Relaxed surfaces of Ga2Pd2O7 (C2/m)

Miller indices refer to the conventional cell with roughly a = 11.9 Å, b = 3.1 Å, c = 15.8 Å, beta = 92.2°. A slab's termination, or an adsorbate's site, needn't be the most stable one. Unless it was free, the lattice is the bulk crystal's, which may come from another functional.

A (100) slab (8 Ga, 28 O and 8 Pd atoms), relaxed in r2SCAN with the first 16 atoms held:
44
Lattice="3.0502 0 0 0 15.6868 0 0 0 26.9472" pbc="T T F"
O 1.525 4.775 11.039
Ga 1.525 1.213 11.268
O 0 7.39 11.383
O 0 15.56 11.554
O 1.525 9.986 11.742
O 0 12.453 12.157
Ga 0 14.189 12.824
O 1.525 1.747 13.139
O 1.525 14.386 13.808
Ga 0 1.944 14.123
O 0 3.679 14.79
O 1.525 6.147 15.205
O 0 0.573 15.393
O 0 8.743 15.564
Ga 1.525 14.92 15.679
O 1.525 11.358 15.909
O 0 1.43 7.114
Ga 1.525 1.692 7.945
O 1.525 3.392 8.825
O 0 5.894 9.209
O 1.525 0.286 9.364
O 1.525 8.515 9.565
Ga 0 14.773 9.765
Pd 0 4.017 9.948
O 0 11.124 9.893
O 1.525 13.606 10
Pd 1.525 6.631 10.295
Pd 0 9.246 10.65
O 0 2.248 10.828
Pd 1.525 11.851 10.972
Pd 1.525 4.282 15.975
O 0 13.885 16.12
Pd 0 6.887 16.298
Pd 1.525 9.502 16.653
O 1.525 2.527 16.948
Pd 0 12.116 16.999
O 0 5.009 17.054
Ga 0 1.36 17.182
O 1.525 7.618 17.382
O 1.525 0.16 17.583
O 0 10.239 17.739
O 1.525 12.741 18.122
Ga 1.525 14.441 19.002
O 0 14.703 19.833

A (401) slab (16 Ga, 56 O and 16 Pd atoms), relaxed in r2SCAN with the first 28 atoms held:
88
Lattice="3.0502 0 0 -1.5251 32.1611 0 0 0 25.7821" pbc="T T F"
O 0 31.46 11.07
Pd 1.525 27.718 11.217
Pd 0 25.1 11.359
Pd 1.525 22.472 11.497
Pd 0 19.855 11.639
O 1.525 16.113 11.786
O 0 28.52 12.242
O 0 1.435 12.278
Ga 0 14.85 12.316
O 1.525 26.018 12.295
O 0 23.401 12.427
O 1.525 20.768 12.576
Ga 0 30.35 12.574
O 0 18.257 12.79
O 1.525 13.905 12.993
Ga 1.525 1.811 13.208
O 0 11.394 13.206
O 1.525 8.76 13.355
O 1.525 3.641 13.54
O 0 6.143 13.487
Ga 1.525 17.311 13.466
O 1.525 30.726 13.504
O 0 16.048 13.996
Pd 1.525 12.307 14.143
Pd 0 9.689 14.285
Pd 1.525 7.061 14.423
Pd 0 4.443 14.565
O 1.525 0.702 14.712
O 0 31.923 6.351
Ga 0 0.242 7.08
O 0 2.096 7.536
O 1.525 4.668 7.652
O 0 7.291 8.029
O 1.525 14.584 8.182
O 1.525 9.805 8.453
Pd 1.525 2.871 8.569
Pd 0 5.425 8.747
O 0 12.275 8.692
O 1.525 31.381 8.805
Ga 0 15.175 8.864
Pd 1.525 7.961 9.166
O 0 16.948 9.402
Ga 0 30.342 9.458
O 0 3.648 9.605
Pd 0 10.507 9.551
Ga 1.525 12.94 9.625
O 1.525 1.354 9.788
O 1.525 6.098 9.863
O 1.525 29.24 9.948
O 0 8.631 10.297
O 0 26.801 10.285
Ga 1.525 17.317 10.388
O 1.525 24.167 10.429
Ga 0 0.568 10.506
O 0 14.119 10.493
O 1.525 11.273 10.619
O 1.525 19.115 10.584
O 0 21.545 10.563
O 1.525 10.616 15.219
O 0 13.046 15.198
O 0 20.888 15.163
O 1.525 18.042 15.289
Ga 1.525 31.593 15.276
O 0 7.994 15.353
Ga 0 14.844 15.394
O 1.525 5.36 15.497
O 1.525 23.531 15.485
O 0 2.922 15.834
O 0 26.063 15.919
O 0 30.807 15.994
Ga 0 19.221 16.158
Pd 1.525 21.654 16.231
O 1.525 28.513 16.177
Ga 1.525 1.82 16.324
O 1.525 15.213 16.38
Pd 0 24.2 16.617
Ga 1.525 16.986 16.918
O 0 0.78 16.977
Pd 1.525 26.736 17.035
O 1.525 19.887 17.09
Pd 0 29.29 17.213
O 0 22.356 17.329
O 0 17.577 17.6
O 1.525 24.87 17.753
O 0 27.493 18.13
O 1.525 30.065 18.246
Ga 1.525 31.919 18.702
O 1.525 0.239 19.431
